Relaxed point defects in W2B3 (Cmcm)

Each is one defect in a periodic cell, named by the atoms that it adds and removes. Nearby atoms may have rearranged, and its site needn't be the most stable one. Unless it was free, the lattice is the bulk crystal's, which may come from another functional.

One interstitial H atom (B48HW32), relaxed in r2SCAN with the lattice free:
81
Lattice="-6.419 0.0046 -6.1275 -4.8074 -9.5725 0 -22.453 -19.1358 0" pbc="T T T"
H -30.467 -23.895 -5.376
W -28.831 -22.884 -5.376
B -27.207 -21.346 -5.376
B -27.251 -19.57 -5.376
B -24.018 -19.589 -5.376
W -25.593 -17.83 -5.376
W -22.458 -17.793 -5.376
B -24.022 -15.988 -5.376
B -20.841 -15.878 -5.376
W -20.824 -13.414 -5.376
W -17.647 -13.403 -5.376
B -19.222 -11.799 -5.376
B -16.075 -11.781 -5.376
B -16.042 -10 -5.376
B -12.838 -9.996 -5.376
W -14.484 -8.204 -5.376
W -11.257 -8.198 -5.376
B -9.631 -6.439 -5.376
B -12.843 -6.312 -5.376
W -9.661 -3.778 -5.376
B -8.023 -2.185 -5.376
W -27.26 -24.86 -3.867
W -25.593 -20.514 -3.859
B -17.643 -16.911 -3.85
W -16.021 -15.303 -3.866
W -14.476 -10.924 -3.862
B -12.836 -9.127 -3.853
B -9.599 -9.137 -3.851
B -28.844 -26.502 -3.822
B -27.231 -22.389 -3.842
B -24.043 -22.41 -3.831
W -22.439 -20.479 -3.833
B -24.044 -18.709 -3.827
B -20.859 -18.694 -3.837
B -20.859 -16.907 -3.841
W -19.243 -15.308 -3.832
B -16.052 -12.831 -3.837
B -12.826 -12.722 -3.839
W -11.184 -10.908 -3.839
B -9.621 -7.368 -3.844
W -8.002 -5.789 -3.844
W -25.65 -22.983 -2.287
B -24.049 -21.352 -2.31
B -24.051 -19.572 -2.29
B -20.833 -19.58 -2.303
W -22.454 -17.762 -2.311
W -19.254 -17.81 -2.326
B -20.853 -15.872 -2.309
B -17.624 -15.873 -2.318
W -17.639 -13.404 -2.292
W -14.423 -13.415 -2.338
B -16.02 -11.797 -2.302
B -12.822 -11.784 -2.315
B -12.825 -10.004 -2.335
B -9.606 -10.012 -2.322
W -11.227 -8.194 -2.314
W -8.028 -8.242 -2.299
B -9.627 -6.304 -2.316
B -6.397 -6.305 -2.307
W -6.413 -3.836 -2.333
B -4.793 -2.229 -2.323
B -25.655 -26.509 -0.781
W -24.036 -24.929 -0.781
B -20.812 -22.394 -0.782
B -24.052 -22.29 -0.786
W -22.411 -20.475 -0.786
W -19.174 -20.519 -0.765
B -20.826 -18.705 -0.774
B -17.625 -18.714 -0.798
B -17.618 -16.934 -0.803
B -14.44 -16.911 -0.784
W -16.034 -15.292 -0.758
W -12.824 -15.313 -0.793
B -12.817 -12.842 -0.794
B -9.633 -12.835 -0.788
W -11.213 -10.911 -0.792
W -8.057 -10.929 -0.762
B -9.632 -9.126 -0.788
B -6.417 -9.132 -0.772
B -6.417 -7.343 -0.775
W -4.795 -5.735 -0.759
